Relaxed structures: P6/mmm BaAg5(11-21) on I41md TaAs(001)

2 cells of BaAg5(11-21) on 9 of TaAs(001), with [1-100] along [010]; the film is strained by +2.2% and −4.4% in the plane and +1.5% along its normal. The learned potential PET-MAD placed the film on the substrate, for up to three pairs of terminations. DFT then relaxed up to 6 Å on each side of the interface, with the rest of the substrate held and the rest of the film rigid, and the same atoms of each slab alone.

The interface (50 Ag, 36 As, 10 Ba and 36 Ta atoms), relaxed in r2SCAN+rVV10:
132
Lattice="10.3123 0 0 0 10.3123 0 0 0 35.84" pbc="T T F"
As 0.003 1.709 6.736
As 3.441 1.709 6.736
As 6.878 1.709 6.736
As 0.003 5.146 6.736
As 3.441 5.146 6.736
As 6.878 5.146 6.736
As 0.003 8.584 6.736
As 3.441 8.584 6.736
As 6.878 8.584 6.736
Ta 1.725 3.426 7.693
Ta 5.163 3.426 7.693
Ta 8.6 3.426 7.693
Ta 1.725 6.864 7.693
Ta 5.163 6.864 7.693
Ta 8.6 6.864 7.693
Ta 1.725 10.301 7.693
Ta 5.163 10.301 7.693
Ta 8.6 10.301 7.693
As 0.004 3.435 9.698
As 3.442 3.435 9.698
As 6.879 3.435 9.698
As 0.004 6.873 9.698
As 3.442 6.873 9.698
As 6.879 6.873 9.698
As 0.004 10.31 9.698
As 3.442 10.31 9.698
As 6.879 10.31 9.698
Ta 1.722 1.717 10.681
Ta 5.16 1.717 10.681
Ta 8.597 1.717 10.681
Ta 1.722 5.155 10.681
Ta 5.16 5.155 10.681
Ta 8.597 5.155 10.681
Ta 1.722 8.592 10.681
Ta 5.16 8.592 10.681
Ta 8.597 8.592 10.681
As 1.717 3.443 12.627
As 5.159 3.439 12.63
As 8.601 3.443 12.627
As 1.726 6.874 12.63
As 5.159 6.873 12.636
As 8.592 6.874 12.63
As 1.707 10.305 12.63
As 5.159 10.308 12.625
As 8.611 10.305 12.63
Ta 0.003 1.718 13.609
Ta 3.416 1.716 13.578
Ta 6.902 1.716 13.578
Ta 0.002 5.166 13.598
Ta 3.453 5.151 13.609
Ta 6.865 5.151 13.609
Ta 0.003 8.58 13.621
Ta 3.423 8.593 13.596
Ta 6.894 8.593 13.597
As 5.159 1.727 15.479
As 1.724 5.133 15.529
As 8.593 5.133 15.529
As 5.159 8.606 15.518
As 1.711 1.747 15.575
As 8.607 1.745 15.576
As 1.711 8.612 15.617
As 8.607 8.614 15.618
As 5.159 5.164 15.665
Ta 3.44 0.032 16.402
Ta 6.876 0.032 16.404
Ta 3.434 3.416 16.434
Ta 6.883 3.415 16.434
Ta 0.002 6.854 16.398
Ta 3.424 6.887 16.446
Ta 6.894 6.888 16.445
Ta 0.004 0.048 16.471
Ta 0.002 3.43 16.554
Ag 5.156 1.592 18.233
Ag 5.155 8.892 18.245
Ag 1.571 5.222 18.283
Ag 8.743 5.221 18.283
Ag -0.001 1.428 18.896
Ag 7.843 2.649 18.96
Ag 2.468 2.65 18.96
Ag 2.729 10.225 19.057
Ag 7.574 10.225 19.063
Ba 5.156 4.875 19.207
Ag 2.992 7.409 19.166
Ag 7.318 7.408 19.166
Ba 10.31 8.459 19.475
Ag 5.155 7.956 20.843
Ba 0 4.919 21.049
Ag 1.471 1.025 21.339
Ag 8.84 1.025 21.34
Ba 5.153 0.928 21.371
Ag 2.807 3.394 21.634
Ag 7.503 3.393 21.631
Ag 3.167 6.122 21.68
Ag 7.144 6.122 21.679
Ag 2.572 8.787 21.658
Ag 7.737 8.788 21.661
Ag 5.156 4.319 22.902
Ag 0 9.385 22.861
Ba 0 2.332 24.09
Ag 3.447 2.328 24.093
Ag 6.864 2.328 24.092
Ag 2.583 4.907 24.096
Ag 7.733 4.905 24.091
Ag 1.707 7.484 24.092
Ba 5.156 7.488 24.09
Ag 8.604 7.484 24.093
Ag 2.577 10.061 24.091
Ag 7.739 10.064 24.096
Ag 5.154 0.518 25.358
Ag 10.31 5.674 25.358
Ag 1.648 3.784 26.539
Ag 8.667 3.785 26.54
Ag 3.511 8.941 26.54
Ag 6.804 8.94 26.539
Ag 2.576 1.187 26.566
Ag 7.737 1.187 26.563
Ba 5.156 3.778 26.565
Ag 2.581 6.343 26.563
Ag 7.732 6.343 26.566
Ba 0 8.934 26.565
Ag 0 1.933 27.8
Ag 5.156 7.09 27.8
Ag 7.746 2.659 28.949
Ag 2.59 7.815 28.949
Ag 2.568 2.657 28.95
Ag 7.725 7.813 28.95
Ag 1.558 0.021 29.067
Ag 8.755 0.019 29.065
Ag 3.599 5.175 29.065
Ag 6.714 5.177 29.067
Ba 5.154 0.135 29.223
Ba 10.31 5.291 29.223

The strained slab of P6/mmm BaAg5(11-21) alone (50 Ag and 10 Ba atoms), relaxed in r2SCAN+rVV10:
60
Lattice="10.3123 0 0 0 10.3123 0 0 0 24" pbc="T T F"
Ag 5.154 1.422 6.512
Ag 10.31 6.578 6.513
Ba 5.154 4.751 7.064
Ba 10.309 9.907 7.064
Ag 1.652 4.552 7.361
Ag 8.655 4.551 7.361
Ag 3.499 9.709 7.362
Ag 6.807 9.707 7.359
Ag 2.651 2.009 7.494
Ag 7.657 2.007 7.494
Ag 2.501 7.164 7.494
Ag 7.807 7.164 7.494
Ag 10.31 2.703 8.611
Ag 5.154 7.859 8.611
Ba 5.155 0.897 9.799
Ba 10.311 6.053 9.799
Ag 1.643 0.83 9.855
Ag 8.666 0.831 9.858
Ag 2.548 3.437 9.894
Ag 7.761 3.437 9.892
Ag 3.509 5.987 9.857
Ag 6.8 5.987 9.857
Ag 2.605 8.593 9.893
Ag 7.704 8.594 9.893
Ag 5.155 4.137 11.088
Ag 10.311 9.294 11.088
Ba -0.001 2.316 12.341
Ag 3.446 2.312 12.344
Ag 6.863 2.312 12.343
Ag 2.582 4.891 12.347
Ag 7.732 4.889 12.342
Ag 1.707 7.468 12.343
Ba 5.155 7.472 12.341
Ag 8.603 7.468 12.344
Ag 2.576 10.046 12.342
Ag 7.738 10.048 12.347
Ag 5.153 0.502 13.609
Ag 10.309 5.658 13.609
Ag 2.575 1.171 14.817
Ag 7.736 1.171 14.814
Ag 1.647 3.768 14.79
Ba 5.155 3.762 14.816
Ag 8.666 3.769 14.791
Ag 2.58 6.327 14.814
Ag 7.732 6.327 14.817
Ag 3.51 8.926 14.791
Ag 6.803 8.924 14.79
Ba 10.311 8.918 14.816
Ag -0.001 1.917 16.051
Ag 5.156 7.074 16.051
Ag 2.568 2.641 17.201
Ag 7.745 2.643 17.2
Ag 2.589 7.799 17.2
Ag 7.724 7.797 17.201
Ag 1.557 0.005 17.318
Ag 8.754 0.003 17.316
Ag 3.598 5.159 17.316
Ag 6.714 5.161 17.318
Ba 5.153 0.119 17.474
Ba 10.309 5.275 17.474

The interface (50 Ag, 36 As, 10 Ba and 36 Ta atoms), relaxed in r2SCAN+rVV10:
132
Lattice="10.3123 0 0 0 10.3123 0 0 0 35.84" pbc="T T F"
As 0.003 1.709 6.55
As 3.441 1.709 6.55
As 6.878 1.709 6.55
As 0.003 5.146 6.55
As 3.441 5.146 6.55
As 6.878 5.146 6.55
As 0.003 8.584 6.55
As 3.441 8.584 6.55
As 6.878 8.584 6.55
Ta 1.725 3.426 7.508
Ta 5.163 3.426 7.508
Ta 8.6 3.426 7.508
Ta 1.725 6.864 7.508
Ta 5.163 6.864 7.508
Ta 8.6 6.864 7.508
Ta 1.725 10.301 7.508
Ta 5.163 10.301 7.508
Ta 8.6 10.301 7.508
As 0.004 3.435 9.513
As 3.442 3.435 9.513
As 6.879 3.435 9.513
As 0.004 6.873 9.513
As 3.442 6.873 9.513
As 6.879 6.873 9.513
As 0.004 10.31 9.513
As 3.442 10.31 9.513
As 6.879 10.31 9.513
Ta 1.722 1.717 10.495
Ta 5.16 1.717 10.495
Ta 8.597 1.717 10.495
Ta 1.722 5.155 10.495
Ta 5.16 5.155 10.495
Ta 8.597 5.155 10.495
Ta 1.722 8.592 10.495
Ta 5.16 8.592 10.495
Ta 8.597 8.592 10.495
As 1.73 3.419 12.441
As 5.152 3.432 12.446
As 8.587 3.425 12.434
As 1.726 6.888 12.434
As 5.157 6.882 12.444
As 8.584 6.879 12.436
As 1.729 0.004 12.453
As 8.575 0.009 12.451
As 5.166 10.306 12.464
Ta 3.446 1.714 13.436
Ta 6.866 1.729 13.439
Ta 10.309 1.718 13.427
Ta 0.007 5.146 13.358
Ta 3.443 5.157 13.392
Ta 6.863 5.158 13.401
Ta 3.467 8.592 13.436
Ta 10.289 8.604 13.391
Ta 6.868 8.577 13.458
As 8.634 5.095 15.305
As 1.691 5.183 15.309
As 1.694 8.555 15.307
As 1.746 1.747 15.438
As 5.162 1.734 15.414
As 8.557 1.758 15.397
As 5.136 5.183 15.384
As 8.605 8.66 15.407
As 5.169 8.58 15.515
Ta 6.975 6.817 16.065
Ta 0.012 0.048 16.203
Ta 0.015 3.451 16.246
Ta 3.415 3.522 16.248
Ta 10.262 6.854 16.233
Ta 3.401 10.282 16.219
Ta 6.861 3.538 16.338
Ta 3.369 6.816 16.337
Ta 6.895 0.026 16.409
Ag 1.652 8.586 18.008
Ag 5.089 1.994 18.187
Ag 8.274 2.021 18.281
Ag 1.47 5.388 18.297
Ag 8.89 4.704 18.397
Ag 9.117 9.782 18.643
Ag 4.061 4.633 18.7
Ba 6.256 7.267 18.848
Ag 4.079 9.736 18.804
Ba 1.535 1.764 18.854
Ag 9.704 7.202 18.898
Ag 6.598 0.249 19.735
Ba 6.567 3.513 20.834
Ag 10.177 3.71 20.849
Ag 4.011 1.101 21.121
Ag 9.11 1.074 21.084
Ag 2.934 3.687 21.088
Ag 4.075 6.133 21.12
Ba 1.458 8.408 21.115
Ag 8.273 8.746 21.123
Ag 8.892 6.064 21.179
Ag 4.841 8.824 21.285
Ag 1.322 1.753 22.363
Ag 6.5 6.916 22.456
Ag 3.911 2.458 23.597
Ag 9.073 2.46 23.602
Ba 1.335 5.04 23.596
Ag 4.782 5.037 23.599
Ag 8.198 5.036 23.598
Ag 3.917 7.616 23.602
Ag 9.068 7.614 23.597
Ag 3.042 10.193 23.598
Ba 6.491 10.197 23.596
Ag 9.938 10.193 23.599
Ag 6.489 3.213 24.849
Ag 1.333 8.37 24.849
Ba 1.334 1.323 26.082
Ag 4.84 1.341 26.059
Ag 8.144 1.339 26.058
Ag 3.898 3.893 26.053
Ag 9.083 3.893 26.053
Ag 2.987 6.495 26.058
Ba 6.491 6.479 26.082
Ag 9.996 6.497 26.059
Ag 3.927 9.049 26.053
Ag 9.054 9.05 26.053
Ag 1.334 4.666 27.337
Ag 6.49 9.822 27.337
Ag 3.84 0.193 28.457
Ag 9.146 0.191 28.457
Ag 3.99 5.347 28.457
Ag 8.996 5.349 28.457
Ag 2.999 2.806 28.561
Ag 9.988 2.807 28.564
Ag 4.831 7.963 28.564
Ag 8.155 7.962 28.561
Ba 6.489 2.64 28.831
Ba 1.333 7.796 28.831
Ag 1.338 0.801 29.419
Ag 6.494 5.957 29.419

The strained slab of P6/mmm BaAg5(11-21) alone (50 Ag and 10 Ba atoms), relaxed in r2SCAN+rVV10:
60
Lattice="10.3123 0 0 0 10.3123 0 0 0 24" pbc="T T F"
Ba 1.254 2.111 6.496
Ba 6.409 7.268 6.495
Ag 4.85 2.213 6.632
Ag 7.966 2.213 6.622
Ag 2.805 7.37 6.619
Ag 10.01 7.37 6.63
Ag 3.802 4.735 6.806
Ag 9.024 4.731 6.809
Ag 3.868 9.885 6.809
Ag 8.958 9.89 6.806
Ag 6.415 0.32 7.932
Ag 1.258 5.475 7.933
Ba 6.418 3.645 9.125
Ba 1.262 8.8 9.126
Ag 3.854 1.044 9.185
Ag 8.978 1.044 9.186
Ag 2.892 3.599 9.187
Ag 9.944 3.6 9.191
Ag 3.822 6.202 9.186
Ag 9.011 6.2 9.186
Ag 4.789 8.757 9.192
Ag 8.046 8.755 9.187
Ag 1.262 1.724 10.409
Ag 6.419 6.88 10.411
Ag 3.841 2.492 11.655
Ag 9.003 2.494 11.659
Ba 1.264 5.075 11.653
Ag 4.711 5.071 11.657
Ag 8.127 5.071 11.655
Ag 8.997 7.648 11.655
Ag 3.847 7.65 11.659
Ag 2.971 10.227 11.655
Ba 6.42 10.231 11.653
Ag 9.867 10.227 11.657
Ag 6.419 3.248 12.906
Ag 1.262 8.404 12.906
Ba 1.264 1.357 14.139
Ag 4.769 1.375 14.117
Ag 8.073 1.373 14.116
Ag 3.827 3.928 14.11
Ag 9.012 3.927 14.11
Ag 2.917 6.529 14.116
Ba 6.42 6.513 14.139
Ag 9.925 6.532 14.117
Ag 3.856 9.083 14.11
Ag 8.983 9.084 14.11
Ag 1.263 4.701 15.394
Ag 6.42 9.857 15.394
Ag 3.769 0.227 16.514
Ag 9.075 0.226 16.515
Ag 3.919 5.382 16.515
Ag 8.925 5.383 16.514
Ag 2.929 2.841 16.618
Ag 9.917 2.841 16.621
Ag 4.761 7.997 16.621
Ag 8.085 7.997 16.618
Ba 6.418 2.674 16.889
Ba 1.262 7.831 16.889
Ag 1.267 0.836 17.476
Ag 6.423 5.992 17.476
